Relaxed structures from a DFT study of Ca on Al's site at the top of the slip by 1/6[11-2] on (111) in Al (Fm-3m)

They can include metastable forms and reference structures, such as a clean host or a free molecule. Learned potentials proposed many of the starting structures, and made any amorphous part.

A guest at one site (Al119Ca), relaxed in r2SCAN with the slip held:
120
Lattice="8.4746 -4.8928 0 0 9.7857 0 -0.5367 1.3211 23.1766" pbc="T T T"
Al 5.65 -1.633 1.088
Al 1.413 0.815 1.089
Al 4.236 0.815 1.09
Al 7.064 0.816 1.088
Al 0 3.261 1.086
Al 2.825 3.262 1.091
Al 5.649 3.262 1.087
Al 1.412 5.71 1.087
Al 4.238 5.709 1.087
Al 7.061 5.709 1.088
Al 0 8.153 1.088
Al 2.824 8.156 1.087
Al 4.238 -0.816 3.381
Al 7.063 -0.815 3.383
Al -0.002 1.631 3.382
Al 2.823 1.631 3.383
Al 5.651 1.629 3.382
Al 1.413 4.078 3.381
Al 4.237 4.079 3.383
Al 7.063 4.078 3.381
Al 0.001 6.523 3.391
Al 2.825 6.524 3.382
Al 5.65 6.525 3.391
Al 1.411 8.968 3.382
Al 7.065 -2.441 5.69
Al 2.824 -0.009 5.681
Al 5.654 -0.003 5.68
Al 4.243 2.45 5.679
Al 7.06 2.448 5.684
Al 1.405 2.45 5.681
Al 0.001 4.888 5.688
Al 2.825 4.898 5.681
Al 5.65 4.891 5.684
Al 1.418 7.338 5.689
Al 4.233 7.342 5.688
Al -0.005 9.783 5.677
Al 5.664 -1.635 7.995
Al 1.377 0.795 7.951
Al 4.267 0.797 7.959
Al 7.085 0.802 7.978
Al 0.023 3.254 8.026
Al 2.824 3.297 7.957
Al 5.63 3.251 8.003
Al 1.416 5.723 7.994
Al 4.237 5.734 7.978
Al 7.04 5.701 7.974
Al -0.018 8.139 7.975
Al 2.828 8.178 8.027
Al 7.087 -0.827 10.336
Al -0.124 1.599 10.319
Al 5.771 1.606 10.308
Al 7.036 4.062 10.292
Al 4.276 4.195 10.307
Al 0.01 6.51 10.322
Al 5.643 6.539 10.324
Al 2.827 6.55 10.336
Al 1.323 8.879 10.32
Al 4.308 -0.878 10.373
Ca 2.82 1.629 10.448
Al 1.396 4.17 10.371
Al 7.946 -1.933 12.742
Al 0.896 0.516 12.723
Al 5.048 2.915 12.666
Al 7.92 2.962 12.701
Al 6.526 5.378 12.7
Al 2.298 7.849 12.743
Al 5.145 -1.977 12.775
Al 6.542 0.494 12.752
Al 0.86 5.445 12.773
Al 3.699 5.419 12.752
Al 3.759 0.419 12.905
Al 2.243 3.045 12.905
Al 7.939 -3.576 15.042
Al 6.526 3.768 15.028
Al 0.873 8.663 15.042
Al 3.698 -1.156 15.103
Al 6.527 -1.133 15.074
Al 2.286 1.319 15.119
Al 5.132 1.332 15.079
Al 7.932 1.332 15.069
Al 0.848 3.781 15.104
Al 3.72 3.78 15.08
Al 2.282 6.22 15.074
Al 5.119 6.204 15.069
Al 6.528 -2.759 17.369
Al 2.283 -0.321 17.376
Al 5.114 -0.31 17.373
Al 7.928 -0.298 17.385
Al 0.864 2.137 17.376
Al 3.706 2.139 17.379
Al 6.531 2.148 17.374
Al 2.288 4.584 17.374
Al 5.126 4.583 17.374
Al 7.935 4.581 17.353
Al 0.875 7.033 17.369
Al 3.705 7.015 17.384
Al 5.114 -1.941 19.671
Al 7.934 -1.94 19.674
Al 0.873 0.504 19.67
Al 3.701 0.506 19.667
Al 6.525 0.508 19.673
Al 2.288 2.952 19.668
Al 5.115 2.953 19.675
Al 7.939 2.955 19.669
Al 0.877 5.4 19.673
Al 3.703 5.396 19.673
Al 6.527 5.398 19.671
Al 2.287 7.841 19.674
Al 7.935 -3.573 21.97
Al 3.701 -1.126 21.967
Al 6.524 -1.124 21.967
Al 2.286 1.32 21.965
Al 5.114 1.322 21.97
Al 7.939 1.322 21.965
Al 0.875 3.767 21.968
Al 3.701 3.766 21.967
Al 6.528 3.768 21.966
Al 2.289 6.214 21.969
Al 5.114 6.213 21.965
Al 0.875 8.66 21.968

A guest at one site (Al119Ca), relaxed in r2SCAN with the slip held:
120
Lattice="8.4746 -4.8928 0 0 9.7857 0 -0.5367 1.3211 23.1766" pbc="T T T"
Al 5.651 -1.631 1.075
Al 1.412 0.816 1.074
Al 4.239 0.814 1.075
Al 7.062 0.815 1.082
Al 0.001 3.264 1.076
Al 2.825 3.265 1.076
Al 5.649 3.261 1.075
Al 1.412 5.71 1.074
Al 4.238 5.708 1.082
Al 7.061 5.707 1.074
Al -0.003 8.154 1.074
Al 2.827 8.154 1.076
Al 4.242 -0.819 3.371
Al 7.059 -0.817 3.378
Al -0.007 1.636 3.366
Al 2.833 1.636 3.365
Al 5.649 1.634 3.377
Al 1.412 4.084 3.372
Al 4.239 4.076 3.377
Al 7.057 4.074 3.369
Al 0.004 6.522 3.377
Al 2.822 6.521 3.378
Al 5.65 6.528 3.378
Al 1.412 8.961 3.365
Al 2.861 -0.02 5.641
Al 1.413 2.488 5.641
Al -0.038 9.764 5.639
Al 7.075 -2.449 5.7
Al 5.664 -0.005 5.683
Al 4.226 2.441 5.701
Al 7.049 2.434 5.68
Al -0.002 4.908 5.683
Al 2.827 4.907 5.683
Al 5.632 4.887 5.679
Al 4.25 7.329 5.683
Al 1.415 7.351 5.701
Al 5.644 -1.621 8.014
Al 4.333 0.829 8.024
Al 7.063 0.814 8.012
Al -0.051 3.343 8.024
Al 2.884 3.338 8.022
Al 5.657 3.266 8.007
Al 1.418 5.699 8.014
Al 4.236 5.71 8.013
Al 6.959 5.723 8.004
Al -0.039 8.058 8.005
Al 2.868 8.069 8.024
Ca 1.403 0.81 8.092
Al 4.207 -0.793 10.342
Al 1.417 4.04 10.341
Al 7.087 4.091 10.303
Al -0.001 6.481 10.349
Al 5.611 6.545 10.349
Al 7.03 -0.808 10.374
Al 5.691 1.65 10.358
Al 4.276 4.103 10.357
Al 2.817 6.493 10.374
Al -0.073 1.662 10.474
Al 2.909 1.68 10.451
Al 1.403 8.891 10.474
Al 5.115 -1.942 12.742
Al 5.108 2.949 12.743
Al 7.942 2.957 12.714
Al 0.876 5.402 12.742
Al 6.532 5.399 12.714
Al 7.926 -1.919 12.784
Al 0.881 0.508 12.808
Al 3.701 0.486 12.768
Al 6.521 0.512 12.756
Al 2.272 2.964 12.769
Al 3.704 5.393 12.756
Al 2.302 7.824 12.783
Al 6.525 3.768 15.043
Al 7.926 -3.57 15.069
Al 3.704 -1.129 15.073
Al 6.516 -1.117 15.074
Al 2.294 1.324 15.076
Al 5.116 1.328 15.066
Al 7.939 1.325 15.056
Al 0.874 3.773 15.073
Al 3.708 3.768 15.067
Al 2.291 6.202 15.074
Al 5.117 6.213 15.056
Al 0.871 8.648 15.068
Al 6.522 -2.756 17.364
Al 2.287 -0.31 17.36
Al 5.114 -0.308 17.365
Al 7.938 -0.306 17.363
Al 0.874 2.136 17.36
Al 3.703 2.138 17.365
Al 6.526 2.139 17.356
Al 2.29 4.582 17.364
Al 5.114 4.583 17.357
Al 7.935 4.582 17.359
Al 0.875 7.026 17.364
Al 3.703 7.027 17.361
Al 5.112 -1.94 19.66
Al 7.938 -1.94 19.661
Al 0.874 0.505 19.66
Al 3.701 0.506 19.663
Al 6.526 0.507 19.659
Al 2.289 2.951 19.662
Al 5.115 2.953 19.658
Al 7.937 2.952 19.661
Al 0.876 5.399 19.661
Al 3.702 5.397 19.659
Al 6.523 5.397 19.663
Al 2.288 7.844 19.66
Al 7.939 -3.573 21.955
Al 3.702 -1.127 21.955
Al 6.525 -1.125 21.953
Al 2.287 1.32 21.958
Al 5.114 1.322 21.954
Al 7.937 1.323 21.955
Al 0.876 3.768 21.958
Al 3.7 3.767 21.955
Al 6.525 3.766 21.954
Al 2.289 6.215 21.953
Al 5.112 6.213 21.954
Al 0.875 8.662 21.954

A guest at one site (Al119Ca), relaxed in r2SCAN with the slip held:
120
Lattice="8.4746 -4.8928 0 0 9.7857 0 -0.5367 1.3211 23.1766" pbc="T T T"
Al 1.412 0.804 1.049
Al -0.009 3.267 1.049
Al 2.835 3.267 1.05
Al 5.651 -1.629 1.073
Al 4.247 0.81 1.059
Al 7.06 0.813 1.072
Al 5.648 3.265 1.072
Al 1.413 5.72 1.06
Al 4.239 5.706 1.072
Al 7.052 5.703 1.06
Al 0.002 8.154 1.072
Al 2.821 8.154 1.072
Al -0.046 1.605 3.31
Al 2.87 1.605 3.308
Al 1.413 4.13 3.308
Al 4.255 -0.829 3.375
Al 7.08 -0.825 3.398
Al 5.67 1.623 3.374
Al 4.221 4.069 3.397
Al 7.044 4.064 3.376
Al -0.003 6.546 3.375
Al 2.828 6.544 3.374
Al 5.629 6.515 3.375
Al 1.412 8.989 3.399
Al 6.965 -2.447 5.716
Al 2.871 -0.085 5.716
Al 5.649 0 5.714
Ca 1.415 2.448 5.717
Al 4.336 2.448 5.713
Al 7.062 2.446 5.717
Al 5.65 4.893 5.714
Al -0.049 4.976 5.715
Al 2.875 4.977 5.712
Al 1.412 7.339 5.714
Al 4.237 7.339 5.717
Al -0.049 9.702 5.718
Al 4.216 0.826 8.031
Al 1.412 5.685 8.029
Al 7.082 5.719 8.028
Al 5.628 -1.622 8.051
Al 1.412 0.762 8.125
Al 7.041 0.829 8.052
Al -0.047 3.288 8.125
Al 2.875 3.291 8.125
Al 5.672 3.271 8.052
Al 4.257 5.723 8.05
Al -0.003 8.133 8.051
Al 2.827 8.131 8.053
Al 4.236 -0.814 10.364
Al 7.051 -0.812 10.381
Al -0.009 1.626 10.392
Al 2.832 1.627 10.391
Al 5.65 1.628 10.366
Al 1.414 4.086 10.392
Al 4.251 4.085 10.379
Al 7.063 4.078 10.362
Al 0.001 6.523 10.363
Al 2.823 6.527 10.366
Al 5.651 6.525 10.362
Al 1.409 8.958 10.381
Al 5.115 -1.939 12.744
Al 7.94 2.953 12.745
Al 6.52 5.395 12.743
Al 7.933 -1.938 12.752
Al 0.876 0.499 12.752
Al 3.703 0.501 12.753
Al 6.522 0.514 12.754
Al 2.289 2.952 12.754
Al 5.116 2.952 12.751
Al 0.872 5.403 12.753
Al 3.702 5.401 12.751
Al 2.294 7.838 12.754
Al 7.937 -3.572 15.052
Al 3.702 -1.126 15.055
Al 6.522 -1.125 15.056
Al 2.289 1.321 15.053
Al 5.115 1.322 15.056
Al 7.939 1.322 15.056
Al 0.875 3.768 15.053
Al 3.702 3.768 15.054
Al 6.526 3.768 15.051
Al 2.289 6.214 15.055
Al 5.112 6.214 15.053
Al 0.875 8.658 15.056
Al 5.113 -0.309 17.35
Al 6.526 2.137 17.349
Al 5.115 4.583 17.348
Al 3.701 7.029 17.349
Al 6.523 -2.758 17.352
Al 2.288 -0.31 17.35
Al 7.937 -0.31 17.352
Al 0.874 2.136 17.351
Al 3.702 2.137 17.352
Al 2.289 4.582 17.351
Al 7.936 4.583 17.35
Al 0.876 7.031 17.351
Al 5.112 -1.941 19.646
Al 7.938 -1.942 19.648
Al 0.875 0.507 19.647
Al 3.702 0.503 19.646
Al 6.526 0.505 19.646
Al 2.288 2.951 19.649
Al 5.115 2.952 19.646
Al 7.937 2.954 19.646
Al 0.876 5.4 19.649
Al 3.7 5.399 19.648
Al 6.525 5.396 19.645
Al 2.29 7.846 19.645
Al 7.934 -3.574 21.939
Al 3.701 -1.126 21.949
Al 6.523 -1.128 21.939
Al 2.291 1.319 21.94
Al 5.115 1.32 21.94
Al 7.938 1.325 21.941
Al 0.875 3.768 21.936
Al 3.704 3.766 21.94
Al 6.526 3.768 21.949
Al 2.288 6.218 21.941
Al 5.112 6.213 21.94
Al 0.875 8.663 21.939

A guest at one site (Al119Ca), relaxed in r2SCAN with the slip held:
120
Lattice="8.4746 -4.8928 0 0 9.7857 0 -0.5367 1.3211 23.1766" pbc="T T T"
Al 1.366 0.788 1.003
Al 4.284 0.788 1.003
Al 2.825 3.317 1.003
Al 5.668 -1.644 1.067
Al 7.083 0.806 1.067
Al 0.017 3.253 1.089
Al 5.634 3.253 1.089
Al 1.409 5.731 1.066
Al 4.24 5.73 1.066
Al 7.041 5.699 1.067
Al -0.019 8.141 1.068
Al 2.824 8.173 1.09
Al 8.379 -3.264 3.405
Al 4.284 -0.899 3.404
Al 7.061 -0.816 3.403
Ca 2.826 1.631 3.407
Al 5.747 1.632 3.404
Al 7.063 4.078 3.404
Al 1.365 4.161 3.403
Al 4.286 4.161 3.402
Al 0 6.524 3.404
Al 2.824 6.523 3.403
Al 5.65 6.524 3.404
Al 1.363 8.888 3.406
Al 7.041 -2.438 5.744
Al 5.632 0.01 5.723
Al 7.083 2.456 5.745
Al -0.018 4.906 5.743
Al 2.825 4.873 5.721
Al 5.669 4.906 5.743
Al 1.409 7.318 5.745
Al 4.24 7.318 5.744
Al 0.016 9.794 5.723
Al 2.823 -0.054 5.812
Al 1.365 2.472 5.811
Al 4.286 2.474 5.811
Al 5.651 -1.629 8.048
Al 7.06 0.814 8.047
Al 1.415 5.709 8.048
Al 4.235 5.709 8.048
Al 7.063 5.706 8.047
Al -0.001 8.156 8.048
Al 1.403 0.81 8.072
Al 4.246 0.811 8.072
Al -0.01 3.268 8.062
Al 2.826 3.272 8.073
Al 5.66 3.268 8.063
Al 2.825 8.143 8.062
Al 4.236 -0.818 10.365
Al 7.058 -0.814 10.367
Al -0.003 1.632 10.366
Al 2.826 1.631 10.372
Al 5.653 1.633 10.367
Al 1.41 4.078 10.366
Al 4.241 4.08 10.368
Al 7.066 4.08 10.365
Al -0.001 6.525 10.356
Al 2.825 6.519 10.367
Al 5.651 6.522 10.356
Al 1.411 8.966 10.366
Al 5.114 -1.943 12.736
Al 7.936 -1.941 12.74
Al 0.876 0.506 12.739
Al 3.703 0.505 12.738
Al 6.529 0.505 12.74
Al 2.288 2.954 12.738
Al 5.112 2.952 12.74
Al 7.937 2.951 12.736
Al 0.876 5.4 12.737
Al 3.701 5.399 12.74
Al 6.523 5.399 12.737
Al 2.288 7.844 12.741
Al 7.935 -3.573 15.045
Al 3.701 -1.126 15.044
Al 6.525 -1.125 15.042
Al 2.287 1.321 15.045
Al 5.115 1.321 15.046
Al 7.939 1.322 15.042
Al 0.875 3.768 15.045
Al 3.701 3.767 15.045
Al 6.527 3.768 15.041
Al 2.288 6.215 15.043
Al 5.113 6.213 15.042
Al 0.874 8.661 15.044
Al 6.524 -2.757 17.338
Al 2.288 -0.308 17.339
Al 5.114 -0.312 17.338
Al 7.938 -0.31 17.338
Al 0.876 2.135 17.339
Al 3.7 2.136 17.341
Al 6.527 2.137 17.338
Al 2.288 4.584 17.341
Al 5.113 4.583 17.339
Al 7.937 4.581 17.337
Al 0.875 7.031 17.338
Al 3.702 7.031 17.337
Al 5.113 -1.941 19.642
Al 7.935 -1.944 19.634
Al 0.872 0.503 19.633
Al 3.705 0.503 19.635
Al 6.528 0.505 19.634
Al 5.116 2.95 19.635
Al 2.287 2.953 19.63
Al 7.938 2.952 19.643
Al 0.876 5.403 19.635
Al 3.7 5.403 19.635
Al 6.524 5.397 19.634
Al 2.288 7.848 19.633
Al 7.928 -3.578 21.926
Al 3.697 -1.126 21.939
Al 6.527 -1.123 21.94
Al 2.288 1.311 21.917
Al 5.123 1.315 21.926
Al 7.936 1.319 21.94
Al 0.867 3.773 21.917
Al 3.71 3.773 21.917
Al 6.524 3.77 21.939
Al 2.288 6.226 21.927
Al 5.115 6.212 21.94
Al 0.879 8.659 21.939

A guest at one site (Al119Ca), relaxed in r2SCAN with the slip held:
120
Lattice="8.4746 -4.8928 0 0 9.7857 0 -0.5367 1.3211 23.1766" pbc="T T T"
Al 5.65 -1.631 1.099
Al 8.428 -1.547 1.098
Ca 1.412 0.815 1.095
Al 4.334 0.816 1.099
Al 7.062 0.816 1.099
Al 8.426 3.178 1.101
Al 2.873 3.345 1.097
Al 5.65 3.262 1.099
Al 1.413 5.708 1.099
Al 4.237 5.708 1.099
Al 6.965 5.708 1.099
Al 2.873 8.072 1.1
Al 4.22 -0.806 3.414
Al 7.044 -0.802 3.436
Al 5.671 1.64 3.436
Al 1.412 4.058 3.412
Al 4.256 4.091 3.435
Al 7.079 4.087 3.414
Al -0.003 6.502 3.437
Al 2.828 6.502 3.437
Al 5.628 6.533 3.436
Al -0.047 1.658 3.501
Al 2.872 1.658 3.502
Al 1.412 8.916 3.501
Al 5.648 -0.003 5.74
Al 7.061 2.448 5.74
Al 0.003 4.893 5.74
Al 2.822 4.893 5.741
Al 5.651 4.891 5.74
Al 4.239 7.342 5.74
Al 7.053 -2.44 5.753
Al 2.834 -0.006 5.763
Al 1.413 2.457 5.763
Al 4.247 2.452 5.754
Al 1.413 7.327 5.753
Al -0.009 9.78 5.763
Al 5.647 -1.629 8.048
Al 4.239 0.818 8.049
Al 7.062 0.816 8.04
Al -0.004 3.264 8.048
Al 2.828 3.263 8.05
Al 5.652 3.264 8.048
Al 1.413 5.705 8.049
Al 4.238 5.708 8.039
Al 7.059 5.711 8.048
Al 0.001 8.15 8.047
Al 2.824 8.15 8.047
Al 1.413 0.815 8.052
Al 4.237 -0.815 10.352
Al 7.061 -0.814 10.353
Al 0 1.632 10.351
Al 2.825 1.633 10.353
Al 5.651 1.631 10.351
Al 1.413 4.076 10.352
Al 4.239 4.079 10.352
Al 7.062 4.077 10.352
Al -0.001 6.522 10.353
Al 2.825 6.522 10.352
Al 5.649 6.524 10.352
Al 1.412 8.97 10.35
Al 5.113 -1.94 12.724
Al 7.937 -1.941 12.728
Al 0.874 0.505 12.727
Al 3.702 0.505 12.728
Al 6.528 0.507 12.725
Al 2.288 2.951 12.728
Al 5.113 2.951 12.724
Al 7.936 2.952 12.727
Al 0.876 5.399 12.725
Al 3.701 5.398 12.725
Al 6.523 5.398 12.728
Al 2.289 7.845 12.726
Al 7.938 -3.573 15.032
Al 3.701 -1.127 15.029
Al 6.526 -1.125 15.03
Al 2.288 1.319 15.032
Al 5.114 1.321 15.029
Al 7.937 1.322 15.03
Al 0.876 3.77 15.033
Al 3.7 3.768 15.03
Al 6.525 3.765 15.029
Al 2.289 6.216 15.028
Al 5.112 6.214 15.03
Al 0.875 8.662 15.031
Al 6.523 -2.758 17.324
Al 2.292 -0.312 17.325
Al 5.115 -0.311 17.325
Al 7.938 -0.306 17.326
Al 0.875 2.137 17.32
Al 3.703 2.134 17.325
Al 6.525 2.136 17.334
Al 2.288 4.587 17.326
Al 5.111 4.582 17.325
Al 7.934 4.581 17.324
Al 0.876 7.032 17.324
Al 3.701 7.029 17.334
Al 5.115 -1.938 19.635
Al 7.929 -1.935 19.61
Al 0.876 0.494 19.61
Al 3.711 0.499 19.62
Al 6.523 0.503 19.634
Al 2.298 2.958 19.61
Al 5.111 2.955 19.634
Al 7.941 2.951 19.634
Al 0.876 5.412 19.62
Al 3.702 5.396 19.634
Al 6.514 5.392 19.62
Al 2.285 7.844 19.634
Al 7.889 -3.6 21.868
Al 3.72 -1.138 21.936
Al 2.337 1.293 21.868
Al 5.134 1.311 21.935
Al 7.935 1.343 21.935
Al 0.876 3.824 21.868
Al 6.506 3.754 21.937
Al 2.29 6.236 21.935
Al 5.092 6.204 21.935
Al 6.543 -1.135 21.958
Al 3.684 3.758 21.957
Al 0.875 8.68 21.959
